Relaxed surfaces of Ti2TaWB4 (Pmm2)

Miller indices refer to the conventional cell with roughly a = 3.1 Å, b = 3.2 Å, c = 8.6 Å. A slab's termination, or an adsorbate's site, needn't be the most stable one. Unless it was free, the lattice is the bulk crystal's, which may come from another functional.

A (111) slab (20 B, 5 Ta, 10 Ti and 5 W atoms), relaxed in r2SCAN with the first 16 atoms held:
40
Lattice="4.4528 0 0 2.1381 8.7979 0 0 0 24.345" pbc="T T F"
Ti 2.315 7.642 10.24
Ti 3.472 3.293 10.253
B 1.246 4 10.438
B 4.541 8.347 10.424
B 1.334 0.241 11.755
B 4.629 4.701 11.771
Ta 3.56 0.992 11.951
W 2.403 5.394 11.952
Ti 1.334 2.731 12.405
Ti 4.629 7.08 12.392
B 3.56 3.438 12.59
B 2.403 7.785 12.577
B 2.491 4.138 13.923
B 5.787 8.476 13.907
Ta 1.422 0.429 14.103
W 4.718 4.831 14.104
B 1.167 1.45 7.508
Ta 3.37 2.096 7.646
B 4.463 5.927 7.569
W 2.23 6.484 7.809
Ti 1.173 3.89 8.121
Ti 4.453 8.2 8.079
B 0.082 0.141 8.195
B 3.408 4.585 8.199
B 3.475 0.828 9.588
B 2.325 5.26 9.656
Ta 1.248 1.566 9.803
W 4.55 5.957 9.843
Ti 3.641 2.164 14.536
Ti 2.493 6.514 14.521
B 1.418 2.883 14.716
B 4.72 7.234 14.732
B 3.647 7.887 16.131
B 4.792 3.628 16.198
W 2.556 4.289 16.15
Ta 5.893 8.67 16.246
Ti 1.514 1.708 16.696
Ti 4.811 5.964 16.703
B 3.71 2.359 16.789
B 2.552 6.598 16.758

A (001) slab (8 B, 2 Ta, 4 Ti and 2 W atoms), relaxed in r2SCAN with the first 7 atoms held:
16
Lattice="3.0855 0 0 0 3.2105 0 0 0 30.1266" pbc="T T F"
B 1.543 1.605 12.383
B 0 1.605 13.389
Ta 1.543 0 14.165
Ti 0 1.605 15.962
B 1.543 0 16.693
B 0 0 17.707
W 1.543 1.605 18.423
Ti 0 1.605 7.501
B 1.543 0 8.213
B 0 0 9.19
W 1.543 1.605 9.894
Ti 0 0 11.673
Ti 0 0 20.183
B 1.543 1.605 20.904
B 0 1.605 21.885
Ta 1.543 0 22.634

A (112) slab (24 B, 6 Ta, 12 Ti and 6 W atoms), relaxed in r2SCAN with the first 18 atoms held:
48
Lattice="4.4528 0 0 -0.1766 9.6047 0 0 0 26.2343" pbc="T T F"
B 0.088 7.131 10.898
B 0.177 3.275 11.393
Ti 1.334 1.213 11.57
W 2.403 3.91 11.725
B 3.56 1.861 11.909
B 3.472 7.507 12.35
Ti 0.177 5.455 12.532
Ta 1.246 8.195 12.709
B 2.403 6.1 12.87
B 2.491 2.245 13.365
Ti 3.649 0.183 13.542
W 0.265 2.879 13.696
B 1.422 0.83 13.88
B 1.334 6.476 14.321
Ti 2.491 4.424 14.504
Ta 3.56 7.164 14.681
B 0.265 5.07 14.841
B 0.353 1.214 15.336
B -0.002 5.461 7.594
Ti 1.193 3.427 7.662
B 3.432 4.08 8
W 2.231 5.924 7.952
B 3.291 9.604 8.49
Ti -0.01 7.527 8.589
Ta 1.225 0.639 8.764
B 2.221 8.199 8.875
Ti 3.49 2.249 9.512
B 2.339 4.313 9.478
W 0.115 4.959 9.822
B 1.252 2.874 9.891
B 1.156 8.579 10.377
Ti 2.315 6.508 10.555
Ta 3.38 9.232 10.749
Ti 1.329 8.756 15.486
W 2.586 1.827 15.649
B 3.558 9.396 15.826
B 3.644 5.451 16.334
Ti 0.347 3.37 16.427
B 2.582 4.012 16.793
Ta 1.399 6.134 16.773
B 2.657 0.199 17.427
W 0.425 0.841 17.526
Ti 3.64 7.789 17.494
B 1.385 8.453 17.711
B 1.526 4.269 18.253
Ti 2.689 2.342 18.42
B 0.447 2.92 18.627
Ta 3.78 4.949 18.567

A (016) slab (32 B, 8 Ta, 16 Ti and 8 W atoms), relaxed in r2SCAN with the first 28 atoms held:
64
Lattice="3.0855 0 0 0 21.0596 0 0 0 26.881" pbc="T T F"
Ti 0 8.55 11.343
B 1.543 6.786 11.362
Ta 1.543 13.681 11.645
B 0 15.463 11.584
Ti 0 20.568 11.945
B 1.543 18.806 11.962
W 1.543 4.618 12.297
B 0 6.376 12.291
Ti 0 11.486 12.64
B 1.543 9.722 12.66
Ta 1.543 16.617 12.943
B 0 18.399 12.882
Ti 0 2.445 13.242
B 1.543 0.683 13.26
W 1.543 7.555 13.594
B 0 9.312 13.588
Ti 0 14.423 13.938
B 1.543 12.659 13.958
B 0 0.276 14.179
Ta 1.543 19.554 14.241
Ti 0 5.382 14.54
B 1.543 3.619 14.557
W 1.543 10.491 14.892
B 0 12.249 14.886
Ti 0 17.359 15.236
B 1.543 15.596 15.255
Ta 1.543 1.431 15.538
B 0 3.213 15.477
Ti 0 20.773 7.508
B 1.543 19.101 7.583
B 0 18.615 8.189
W 1.543 17.008 8.554
B 1.543 0.932 8.807
Ti 0 2.663 8.809
Ti 0 14.681 9.273
B 1.543 12.931 9.527
B 0 0.527 9.699
W 1.543 19.901 9.742
B 1.543 3.862 10.095
Ti 0 5.61 10.103
B 0 12.478 10.235
Ta 1.543 10.732 10.341
B 1.543 15.865 10.641
Ti 0 17.644 10.623
W 1.543 1.723 10.99
B 0 3.464 10.992
B 1.543 6.549 15.866
Ti 0 8.313 15.853
W 1.543 13.417 16.219
B 0 15.154 16.153
Ti 0 20.252 16.532
Ta 1.543 4.386 16.772
B 0 6.163 16.753
B 1.543 18.545 16.808
B 1.543 9.505 17.141
Ti 0 11.226 17.099
W 1.543 16.293 17.415
B 0 17.987 17.408
Ta 1.543 7.359 18.089
B 0 9.089 18.054
Ti 0 14.158 18.405
B 1.543 12.417 18.584
B 0 11.964 19.266
Ta 1.543 10.269 19.366

A (113) slab (24 B, 6 Ta, 12 Ti and 6 W atoms), relaxed in r2SCAN with the first 16 atoms held:
48
Lattice="4.4528 0 0 1.9615 10.8165 0 0 0 24.3286" pbc="T T F"
Ti 1.157 2.679 10.983
Ti 2.138 8.046 10.951
B 5.434 10.097 11.146
B 4.453 4.739 11.185
B 3.384 3.254 11.434
B 4.365 8.62 11.401
W 2.226 5.302 11.627
Ta 3.207 10.708 11.625
Ti 3.472 1.306 12.734
Ti 4.453 6.674 12.702
B 2.315 3.366 12.935
B 3.295 8.725 12.897
B 1.246 1.881 13.185
B 2.226 7.247 13.151
W 4.541 3.929 13.377
Ta 5.522 9.335 13.376
Ti 5.448 5.532 7.531
Ti 6.387 10.772 7.499
B 3.288 2.028 7.735
B 4.284 7.518 7.848
B 2.22 0.655 7.942
B 3.242 6.125 7.975
Ta 1.032 2.609 8.145
W 2.054 8.001 8.284
Ti 3.307 4.069 9.147
Ti 4.29 9.447 9.135
B 1.153 0.687 9.404
B 2.152 6.106 9.471
B 1.074 4.611 9.632
B 2.046 10.003 9.636
Ta 3.381 1.281 9.908
W 4.385 6.658 9.952
Ti 2.311 5.304 14.399
Ti 3.275 10.744 14.429
B 4.61 1.999 14.669
B 5.612 7.353 14.681
B 3.547 0.488 14.875
B 4.545 5.864 14.879
W 2.381 2.547 15.178
Ta 3.365 7.948 15.231
Ti 4.65 3.947 16.149
Ti 5.619 9.419 16.207
B 2.51 0.575 16.41
B 3.487 5.873 16.372
B 2.398 4.522 16.508
B 3.383 10.027 16.578
W 0.295 1.11 16.69
Ta 1.286 6.49 16.798

A (013) slab (20 B, 5 Ta, 10 Ti and 5 W atoms), relaxed in r2SCAN with the first 12 atoms held:
40
Lattice="3.0855 0 0 0 12.8537 0 0 0 24.2049" pbc="T T F"
B 0 2.481 10.33
B 0 8.866 10.377
B 1.543 5.553 11.702
B 1.543 11.944 11.742
Ta 1.543 3.17 11.974
W 1.543 9.595 11.976
Ti 0 7.238 12.219
Ti 0 0.777 12.258
B 0 4.887 12.456
B 0 11.272 12.503
B 1.543 7.958 13.828
B 1.543 1.496 13.869
B 1.543 0.674 7.626
B 1.543 7.091 7.627
Ta 1.543 11.2 7.695
Ti 0 2.417 7.897
W 1.543 4.827 7.892
Ti 0 8.792 8.004
B 0 6.457 8.066
B 0 0.042 8.179
B 1.543 3.147 9.556
B 1.543 9.546 9.598
Ta 1.543 0.762 9.88
W 1.543 7.231 9.898
Ti 0 4.849 10.08
Ti 0 11.223 10.096
Ta 1.543 5.57 14.131
W 1.543 11.986 14.125
Ti 0 3.178 14.322
Ti 0 9.643 14.302
B 0 0.806 14.586
B 0 7.294 14.596
B 1.543 10.372 16.019
W 1.543 1.531 16.125
B 1.543 3.864 16.158
Ta 1.543 8.025 16.239
Ti 0 5.577 16.517
Ti 0 12.068 16.456
B 0 3.155 16.593
B 0 9.723 16.556

A (115) slab (32 B, 8 Ta, 16 Ti and 8 W atoms), relaxed in r2SCAN with the first 28 atoms held:
64
Lattice="4.4528 0 0 1.7848 14.0065 0 0 0 26.9923" pbc="T T F"
W 2.403 0.561 11.433
Ta 1.069 7.563 11.431
Ti 2.315 3.387 11.465
Ti 5.434 10.422 11.506
B 4.541 3.83 12.043
B 3.207 10.866 12.086
B 1.157 5.324 12.166
B 4.276 12.366 12.216
Ti 4.629 1.62 12.817
Ta 3.384 5.796 12.782
W 2.05 12.801 12.785
Ti 3.295 8.655 12.858
B 2.403 2.063 13.395
B 5.522 9.099 13.438
B 3.472 3.558 13.518
B 2.138 10.599 13.568
Ta 1.246 4.029 14.134
W 4.365 11.034 14.137
Ti 1.157 6.888 14.21
Ti 4.276 13.86 14.169
B 0.265 0.296 14.747
B 3.384 7.332 14.79
B 1.334 1.791 14.87
B 4.453 8.832 14.92
Ta 3.56 2.262 15.486
W 2.226 9.267 15.489
Ti 2.138 12.093 15.521
Ti 3.472 5.121 15.562
Ti 1.146 1.79 7.607
B 3.409 2.245 8.058
B 4.45 3.636 8.29
Ti 2.108 6.871 8.787
Ti 3.479 0.032 8.864
W 2.22 3.98 8.856
B 1.254 0.423 9.431
B 4.354 7.447 9.387
B 5.442 8.816 9.529
B 2.319 1.88 9.574
Ti 4.461 5.184 10.041
Ta 3.176 9.29 10.086
W 4.547 2.275 10.152
Ti 3.126 12.216 10.198
B 2.219 5.605 10.676
B 3.292 7.108 10.815
B 5.34 12.685 10.781
B 0.18 0.113 10.891
B 1.243 5.564 16.095
B 4.376 12.535 16.078
B 5.428 13.987 16.189
B 2.311 7.075 16.264
Ta 1.418 0.462 16.791
Ti 4.485 10.333 16.806
Ti 1.347 3.4 16.893
W 4.54 7.482 16.891
B 3.565 3.901 17.423
B 2.258 10.745 17.381
B 3.321 12.214 17.509
B 4.664 5.261 17.601
W 2.447 5.714 18.016
Ti 2.375 8.594 18.201
Ta 5.535 12.61 18.161
B 4.559 9.083 18.699
B 5.679 10.414 18.875
Ta 3.481 10.958 19.356

A (015) slab (28 B, 7 Ta, 14 Ti and 7 W atoms), relaxed in r2SCAN with the first 24 atoms held:
56
Lattice="3.0855 0 0 0 18.1695 0 0 0 26.269" pbc="T T F"
W 1.543 1.098 11.235
Ta 1.543 10.184 11.233
B 0 11.966 11.299
B 0 2.852 11.355
B 1.543 15.274 11.914
B 1.543 6.164 11.962
Ti 0 17.033 12.023
Ti 0 7.924 12.068
W 1.543 3.935 12.739
Ta 1.543 13.021 12.737
B 0 14.802 12.803
B 0 5.688 12.859
B 1.543 18.11 13.418
Ti 0 1.7 13.527
B 1.543 9 13.466
Ti 0 10.76 13.572
W 1.543 6.771 14.243
Ta 1.543 15.857 14.241
B 0 17.639 14.307
B 0 8.525 14.363
B 1.543 2.777 14.922
Ti 0 4.536 15.031
B 1.543 11.836 14.97
Ti 0 13.597 15.077
B 1.543 15.866 7.565
Ti 0 17.54 7.611
B 0 15.342 8.143
W 1.543 13.712 8.384
Ti 0 11.35 8.937
B 1.543 0.502 8.989
Ti 0 2.233 9.128
B 1.543 9.591 9.067
Ta 1.543 7.336 9.723
B 0 9.086 9.74
W 1.543 16.512 9.773
B 0 0.031 9.853
B 1.543 12.434 10.388
B 1.543 3.288 10.513
Ti 0 14.21 10.498
Ti 0 5.097 10.577
Ta 1.543 0.512 15.735
B 0 2.342 15.778
W 1.543 9.596 15.776
B 0 11.333 15.833
B 1.543 5.628 16.411
Ti 0 7.351 16.498
Ti 0 16.398 16.581
B 1.543 14.667 16.716
Ta 1.543 3.423 17.187
W 1.543 12.38 17.174
B 0 5.145 17.292
B 0 14.071 17.284
Ti 0 10.182 18.009
B 1.543 8.432 18.067
Ta 1.543 6.232 18.686
B 0 7.928 18.712

A (114) slab (28 B, 7 Ta, 14 Ti and 7 W atoms), relaxed in r2SCAN with the first 22 atoms held:
56
Lattice="4.4528 0 0 -0.3533 12.3142 0 0 0 25.9033" pbc="T T F"
B 0.177 0.947 11.018
B 3.207 11.756 11.054
Ti 2.315 4.254 11.257
W 2.403 1.442 11.535
B 1.157 6.257 11.741
B 0.088 4.758 11.784
Ti 3.295 9.643 12.063
Ta 3.384 6.793 12.302
B 1.069 10.148 12.591
B 2.138 11.654 12.556
Ti 0.177 2.647 12.795
W -0.088 12.149 13.073
B 2.403 3.15 13.321
B 3.472 4.649 13.279
Ti 1.157 8.036 13.601
Ta 1.246 5.186 13.84
B 3.384 8.541 14.129
B 0 10.046 14.093
Ti 2.491 1.039 14.333
W 2.226 10.541 14.611
B 1.334 3.042 14.817
B 0.265 1.543 14.859
Ti 1.152 2.256 7.6
B 3.413 2.765 7.984
B 0.002 4.169 8.082
Ti 2.112 7.425 8.224
W 2.223 4.574 8.598
B -0.093 8.059 8.759
B 0.99 9.432 8.751
Ti 3.491 0.632 8.996
Ta 3.18 9.964 9.233
B 2.325 2.564 9.548
B 1.252 1.126 9.561
Ti 0.011 5.892 9.652
W 0.093 3.031 10.08
B 2.219 6.378 10.236
B 3.291 7.888 10.213
Ti 0.985 11.251 10.45
Ta 1.068 8.408 10.802
Ti 3.454 6.434 15.084
Ta 3.539 3.584 15.485
B 1.234 6.927 15.612
B 2.305 8.448 15.617
Ti 0.021 11.741 15.802
W 0.078 8.918 16.195
B 3.655 1.356 16.304
B 2.245 12.215 16.328
Ti 1.334 4.875 16.671
Ta 1.419 1.86 16.901
B 3.55 5.429 17.106
B 0.193 6.799 17.134
Ti 2.365 10.17 17.375
W 2.437 7.297 17.5
B 0.094 10.697 17.818
B 1.201 12.042 17.874
Ta 3.804 0.301 18.279

A (105) slab (28 B, 7 Ta, 14 Ti and 7 W atoms), relaxed in r2SCAN with the first 24 atoms held:
56
Lattice="3.2105 0 0 0 17.6201 0 0 0 24.6768" pbc="T T F"
B 0 13.285 10.431
Ti 1.605 11.581 10.537
W 1.605 16.822 10.456
B 0 15.126 10.574
B 1.605 3.098 11.129
Ti 0 1.395 11.237
Ta 0 6.66 11.199
B 1.605 4.935 11.264
B 0 10.583 11.922
W 1.605 14.121 11.946
Ti 1.605 8.879 12.027
B 0 12.424 12.065
B 1.605 0.396 12.62
Ta 0 3.959 12.689
Ti 0 16.314 12.727
B 1.605 2.233 12.755
B 0 7.882 13.412
W 1.605 11.419 13.437
Ti 1.605 6.178 13.518
B 0 9.723 13.555
B 1.605 15.315 14.11
Ta 0 1.257 14.18
Ti 0 13.612 14.218
B 1.605 17.151 14.246
B 0 1.033 7.569
W 1.605 4.481 7.613
Ti 1.605 17.065 7.621
B 0 2.931 7.724
Ti 0 6.81 8.203
B 1.605 8.52 8.284
Ta 0 12.014 8.251
B 1.605 10.395 8.402
W 1.605 1.874 8.898
Ti 1.605 14.278 9.026
B 0 16.012 8.986
B 0 0.181 9.146
B 1.605 5.798 9.594
Ta 0 9.373 9.636
Ti 0 4.129 9.766
B 1.605 7.609 9.788
B 0 5.216 14.85
W 1.605 8.704 14.924
Ti 1.605 3.489 15.059
B 0 7.036 15.061
B 1.605 12.626 15.541
Ti 0 10.918 15.742
B 1.605 14.408 15.699
Ta 0 16.161 15.675
B 0 2.496 16.227
B 0 4.339 16.438
W 1.605 5.989 16.351
Ti 1.605 0.899 16.507
B 1.605 9.913 16.934
B 1.605 11.719 17.132
Ta 0 13.365 17.077
Ti 0 8.307 17.202

A (100) slab (16 B, 4 Ta, 8 Ti and 4 W atoms), relaxed in r2SCAN with the first 16 atoms held:
32
Lattice="3.2105 0 0 0 8.512 0 0 0 25.6994" pbc="T T F"
B 1.605 1.703 10.536
Ti 1.605 4.276 10.536
B 0 6.022 10.536
Ti 0 8.481 10.536
B 1.605 0.697 12.078
Ta 0 2.479 12.078
B 0 5.007 12.078
W 1.605 6.738 12.078
B 1.605 1.703 13.621
Ti 1.605 4.276 13.621
B 0 6.022 13.621
Ti 0 8.481 13.621
B 1.605 0.697 15.164
Ta 0 2.479 15.164
B 0 5.007 15.164
W 1.605 6.738 15.164
Ti 1.605 4.371 7.441
Ti 0 0.011 7.456
B 1.605 1.615 7.528
B 0 5.979 7.578
Ta 0 2.486 8.922
B 1.605 0.659 9.012
B 0 4.967 9.02
W 1.605 6.744 8.952
B 1.605 1.743 16.69
B 0 6.043 16.657
Ti 1.605 4.257 16.789
Ti 0 8.479 16.759
W 1.605 6.702 18.115
B 1.605 0.774 18.171
Ta 0 2.405 18.23
B 0 5.142 18.17

A (014) slab (24 B, 6 Ta, 12 Ti and 6 W atoms), relaxed in r2SCAN with the first 18 atoms held:
48
Lattice="3.0855 0 0 0 15.4067 0 0 0 25.4488" pbc="T T F"
B 0 8.425 10.904
B 1.543 2.586 10.997
Ti 0 4.328 11.275
W 1.543 0.292 11.553
B 0 2.025 11.843
B 1.543 11.657 11.839
Ti 0 13.397 12.119
Ta 1.543 9.334 12.438
B 0 11.101 12.678
B 1.543 5.262 12.771
Ti 0 7.004 13.049
W 1.543 2.968 13.327
B 0 4.701 13.617
B 1.543 14.333 13.613
Ti 0 0.667 13.893
Ta 1.543 12.01 14.211
B 1.543 7.938 14.545
B 0 13.777 14.451
B 1.543 12.674 7.576
Ti 0 14.343 7.781
B 0 12.096 8.102
W 1.543 10.445 8.17
B 1.543 6.279 8.475
Ti 0 8.036 8.502
Ta 1.543 3.98 8.888
B 0 5.716 9.099
B 1.543 15.286 9.281
Ti 0 1.646 9.513
W 1.543 13.078 9.836
B 1.543 8.979 10.042
B 0 14.749 10.082
Ti 0 10.734 10.324
Ta 1.543 6.663 10.694
Ti 0 9.662 14.764
W 1.543 5.632 15.126
B 1.543 1.633 15.381
B 0 7.352 15.351
Ti 0 3.335 15.625
Ta 1.543 14.709 15.977
B 0 1.074 16.199
B 1.543 10.588 16.519
Ti 0 12.317 16.575
W 1.543 8.273 16.778
B 0 9.942 17.024
B 1.543 4.258 17.281
Ti 0 6.003 17.41
Ta 1.543 2.016 17.692
B 0 3.701 17.885

A (124) slab (36 B, 9 Ta, 18 Ti and 9 W atoms), relaxed in r2SCAN with the first 24 atoms held:
72
Lattice="6.9562 0 0 -2.9634 10.2421 0 0 0 24.7758" pbc="T T F"
W 5.073 2.035 11.002
Ta 0.113 7.154 11
B 0.226 1.044 11.196
B 0.854 4.881 11.193
B 2.223 6.113 11.161
B 2.85 10.047 11.223
Ti 2.963 3.88 11.38
Ti -1.996 9.044 11.408
W 2.336 1.243 12.186
Ta 4.332 6.362 12.184
B -0.515 5.321 12.344
B 4.445 0.252 12.379
B 5.073 4.089 12.376
B 0.113 9.255 12.406
Ti 0.226 3.088 12.563
Ti 2.223 8.252 12.592
W 6.555 0.451 13.369
Ta 1.595 5.57 13.367
B 3.704 4.529 13.528
B 2.336 3.297 13.56
B 4.332 8.463 13.59
B -1.256 9.703 13.563
Ti 4.445 2.296 13.747
Ti -0.515 7.46 13.775
Ta 1.375 9.562 7.546
W -0.658 4.383 7.689
B 3.446 8.555 7.744
B 0.168 2.34 7.834
B 1.452 3.503 7.845
B 2.155 7.443 7.777
Ti 2.156 1.266 7.904
Ti 4.106 6.282 7.86
Ta -1.364 8.752 8.561
B 5.659 2.592 8.748
W 3.583 3.6 8.692
B 0.724 7.734 8.715
B 4.307 1.4 8.786
B -0.67 6.484 8.753
Ti 6.461 0.388 9.002
Ti 1.501 5.49 8.967
W 0.858 2.831 9.925
Ta 2.84 7.971 9.897
B 1.585 0.589 10.029
B 2.955 1.836 10.031
B 3.578 5.678 10.009
B 4.95 6.926 9.968
Ti -1.247 4.678 10.187
Ti 0.737 9.847 10.207
Ta -1.144 4.76 14.576
W 0.85 9.892 14.555
B 0.974 3.735 14.726
B 1.59 7.661 14.744
B 2.954 8.918 14.698
Ti 1.722 1.493 14.833
B -0.395 2.506 14.757
Ti 3.702 6.647 14.849
W -1.926 9.132 15.745
Ta 3.055 3.988 15.805
B 3.84 1.708 15.977
B 5.222 2.915 15.989
B -1.128 6.903 16.031
B 0.236 8.109 15.988
Ti 5.94 0.715 16.138
Ti 0.956 5.898 16.182
W 2.406 8.278 16.739
B 1.135 0.893 16.933
B 2.426 2.018 16.931
Ta 0.449 3.113 16.871
B 4.394 7.284 16.94
B 3.125 6.147 17.016
Ti 0.21 10.117 17.21
Ti 5.167 5.093 17.252

A (103) slab (20 B, 5 Ta, 10 Ti and 5 W atoms), relaxed in r2SCAN with the first 16 atoms held:
40
Lattice="3.2105 0 0 0 12.5753 0 0 0 25.0453" pbc="T T F"
B 1.605 5.098 10.543
W 1.605 1.154 10.812
Ti 0 3.469 11.051
B 0 12.109 11.33
B 0 10.286 11.627
Ta 0 6.304 11.855
Ti 1.605 8.656 12.133
B 1.605 4.643 12.328
B 1.605 2.826 12.632
W 1.605 11.458 12.901
Ti 0 1.198 13.14
B 0 9.837 13.418
B 0 8.015 13.716
Ta 0 4.033 13.943
Ti 1.605 6.385 14.222
B 1.605 2.372 14.416
B 0 2.316 7.675
Ta 0 10.811 7.715
Ti 1.605 0.664 7.913
B 1.605 9.304 8.272
B 1.605 7.446 8.595
W 1.605 3.329 8.769
Ti 0 5.803 8.918
B 0 1.777 9.327
B 0 12.536 9.492
Ta 0 8.594 9.708
Ti 1.605 10.967 10.052
B 1.605 6.906 10.274
B 1.605 0.568 14.675
W 1.605 9.179 14.977
Ti 0 11.504 15.239
B 0 7.599 15.49
B 0 5.752 15.71
Ta 0 1.659 16.042
B 1.605 0.001 16.414
Ti 1.605 4.155 16.403
B 1.605 10.808 16.626
W 1.605 6.913 17.002
Ti 0 9.33 17.293
B 0 5.435 17.418

A (011) slab (16 B, 4 Ta, 8 Ti and 4 W atoms), relaxed in r2SCAN with the first 12 atoms held:
32
Lattice="3.0855 0 0 0 9.0973 0 0 0 26.0478" pbc="T T F"
W 1.543 3.36 11.341
Ta 1.543 7.911 11.34
B 1.543 1.047 12.213
B 1.543 5.546 12.232
B 0 0.106 12.568
B 0 4.596 12.59
Ti 0 2.295 13.458
Ti 0 6.796 13.476
W 1.543 4.493 14.345
Ta 1.543 9.044 14.344
B 1.543 2.18 15.217
B 1.543 6.679 15.236
Ti 0 0.097 7.511
Ti 0 4.329 7.512
Ta 1.543 6.756 8.311
W 1.543 2.241 8.467
B 1.543 4.417 9.227
B 1.543 8.968 9.196
B 0 8.051 9.529
B 0 3.451 9.618
Ti 0 1.151 10.441
Ti 0 5.662 10.448
B 0 1.24 15.61
B 0 5.745 15.571
Ti 0 3.466 16.405
Ti 0 7.978 16.449
W 1.543 5.6 17.301
Ta 1.543 1.118 17.464
B 1.543 3.314 18.123
B 1.543 7.657 18.125
B 0 6.85 18.336
B 0 2.494 18.375
